Relaxed crystal structures

Si2As2O7 (P321), relaxed in r2SCAN+rVV10:
{"group": "P321", "cell": {"a": 4.873, "c": 8.489}, "sites": [["O", "1a", 0, 0, 0], ["Si", "2c", 0, 0, 0.1882], ["As", "2d", "2/3", "1/3", 0.3557], ["O", "6g", 0.3328, 0.0423, 0.2527]]}

BaBeSiO4 (P31c), relaxed in r2SCAN+rVV10:
{"group": "P31c", "cell": {"a": 4.949, "c": 8.479}, "sites": [["Ba", "2a", 0, 0, 0.25], ["Si", "2b", "1/3", "2/3", 0.4544], ["Be", "2b", "1/3", "2/3", 0.0669], ["O", "2b", "1/3", "2/3", 0.2621], ["O", "6c", 0.6242, 0.0011, 0.0119]]}

CaBeSiO4 (I-4), relaxed in r2SCAN+rVV10:
{"group": "I-4", "cell": {"a": 4.857, "c": 6.728}, "sites": [["Si", "2a", 0, 0, 0], ["Ca", "2b", 0, 0, 0.5], ["Be", "2c", 0, 0.5, 0.25], ["O", "8g", 0.1385, 0.2431, 0.1333]]}

CaMgSiO4 (I-4), relaxed in r2SCAN+rVV10:
{"group": "I-4", "cell": {"a": 5.266, "c": 6.206}, "sites": [["Si", "2a", 0, 0, 0], ["Ca", "2b", 0, 0, 0.5], ["Mg", "2c", 0, 0.5, 0.25], ["O", "8g", 0.1648, 0.1979, 0.1476]]}

CaBeSiO4 (I-4), relaxed in r2SCAN+rVV10:
{"group": "I-4", "cell": {"a": 4.873, "c": 6.93}, "sites": [["Si", "2a", 0, 0, 0], ["Ca", "2d", 0, 0.5, 0.75], ["Be", "2c", 0, 0.5, 0.25], ["O", "8g", 0.1349, 0.2494, 0.1232]]}

SrBeSiO4 (I-4), relaxed in r2SCAN+rVV10:
{"group": "I-4", "cell": {"a": 5.017, "c": 6.891}, "sites": [["Si", "2a", 0, 0, 0], ["Sr", "2b", 0, 0, 0.5], ["Be", "2c", 0, 0.5, 0.25], ["O", "8g", 0.1128, 0.2431, 0.1329]]}

SrBeSiO4 (R3), relaxed in r2SCAN:
{"group": "R3", "cell": {"a": 4.891, "c": 12.733}, "sites": [["Sr", "3a", 0, 0, 0.159], ["Be", "3a", 0, 0, 0.3953], ["O", "3a", 0, 0, 0.5208], ["Si", "3a", 0, 0, 0.648], ["O", "9b", 0.6205, -0.0027, 0.0208]]}
